Relaxed surfaces of RhPdB (Fdd2)

Miller indices refer to the conventional cell with roughly a = 8.7 Å, b = 10.1 Å, c = 6.7 Å. A slab's termination, or an adsorbate's site, needn't be the most stable one. Unless it was free, the lattice is the bulk crystal's, which may come from another functional.

A (010) slab with OH added as an adsorbate (16 B, 1 H, 1 O, 16 Pd and 16 Rh atoms), relaxed in RPBE with the first 24 atoms held:
50
Lattice="4.0564 5.3273 0 -6.9965 5.3273 0 0 0 24.1532" pbc="T T F"
B -5.359 6.473 6.526
B 0.167 6.473 6.526
Pd 0.203 2.616 6.917
Pd -1.267 7.944 6.917
Pd -2.529 2.618 7.006
Rh -1.266 5.137 6.993
Pd -3.999 7.946 7.006
Rh -2.736 10.464 6.993
Rh -3.978 5.121 7.118
Rh 1.549 5.121 7.118
B -1.207 1.184 8.032
B -2.677 6.511 8.032
B -5.511 4.461 8.503
B 0.016 4.461 8.503
Rh -0.882 2.805 9.481
Pd -3.746 3.51 9.473
Pd 1.781 3.51 9.473
Rh -2.352 8.133 9.481
Rh -0.165 0.128 9.622
Rh -1.635 5.455 9.622
Pd -4.5 6.196 9.622
Pd 1.027 6.196 9.622
B 0.715 1.747 10.64
B -0.755 7.074 10.64
B -2.002 3.814 11.015
B -3.472 9.141 11.021
Rh -3.328 2.536 12.033
Pd -3.33 5.292 12.037
Pd 2.193 5.294 12.029
Rh -4.799 7.857 12.033
Rh -0.56 2.547 12.163
Pd -6.121 5.302 12.173
Pd -0.592 5.303 12.177
Rh -2.028 7.88 12.172
B -4.736 3.861 13.173
B 0.79 3.854 13.153
B -2.053 1.819 13.634
B -3.507 7.098 13.618
Rh -4.485 5.493 14.539
Rh 1.006 5.511 14.535
Pd -0.305 0.886 14.624
Pd -1.792 6.19 14.627
Rh 1.761 2.788 14.665
Pd -1.071 3.541 14.693
Rh 0.308 8.142 14.661
Pd -2.513 8.838 14.74
B 2.682 4.52 15.107
B -2.933 4.542 15.683
O -2.883 4.493 17.064
H -2.192 5.047 17.466

A (010) slab (16 B, 16 Pd and 16 Rh atoms), relaxed in RPBE with the first 24 atoms held:
48
Lattice="4.0564 5.3273 0 -6.9965 5.3273 0 0 0 24.1532" pbc="T T F"
B -5.359 6.473 6.526
B 0.167 6.473 6.526
Pd 0.203 2.616 6.917
Pd -1.267 7.944 6.917
Pd -2.529 2.618 7.006
Rh -1.266 5.137 6.993
Pd -3.999 7.946 7.006
Rh -2.736 10.464 6.993
Rh -3.978 5.121 7.118
Rh 1.549 5.121 7.118
B -1.207 1.184 8.032
B -2.677 6.511 8.032
B -5.511 4.461 8.503
B 0.016 4.461 8.503
Rh -0.882 2.805 9.481
Pd -3.746 3.51 9.473
Pd 1.781 3.51 9.473
Rh -2.352 8.133 9.481
Rh -0.165 0.128 9.622
Rh -1.635 5.455 9.622
Pd -4.5 6.196 9.622
Pd 1.027 6.196 9.622
B 0.715 1.747 10.64
B -0.755 7.074 10.64
B -2.001 3.818 11.013
B -3.47 9.145 11.014
Rh -3.328 2.538 12.028
Pd -3.319 5.302 12.031
Pd 2.208 5.303 12.032
Rh -4.798 7.866 12.028
Rh -0.556 2.56 12.174
Pd -6.107 5.312 12.181
Pd -0.581 5.312 12.18
Rh -2.026 7.887 12.173
B -4.723 3.859 13.158
B 0.805 3.86 13.157
B -2.035 1.815 13.619
B -3.507 7.142 13.619
Rh -4.493 5.514 14.536
Rh 1.033 5.514 14.535
Pd -0.299 0.918 14.643
Pd -1.768 6.246 14.642
Rh 1.8 2.803 14.664
Pd -1.022 3.553 14.742
Rh 0.331 8.131 14.664
Pd -2.492 8.88 14.739
B -2.824 4.541 15.132
B 2.703 4.542 15.132
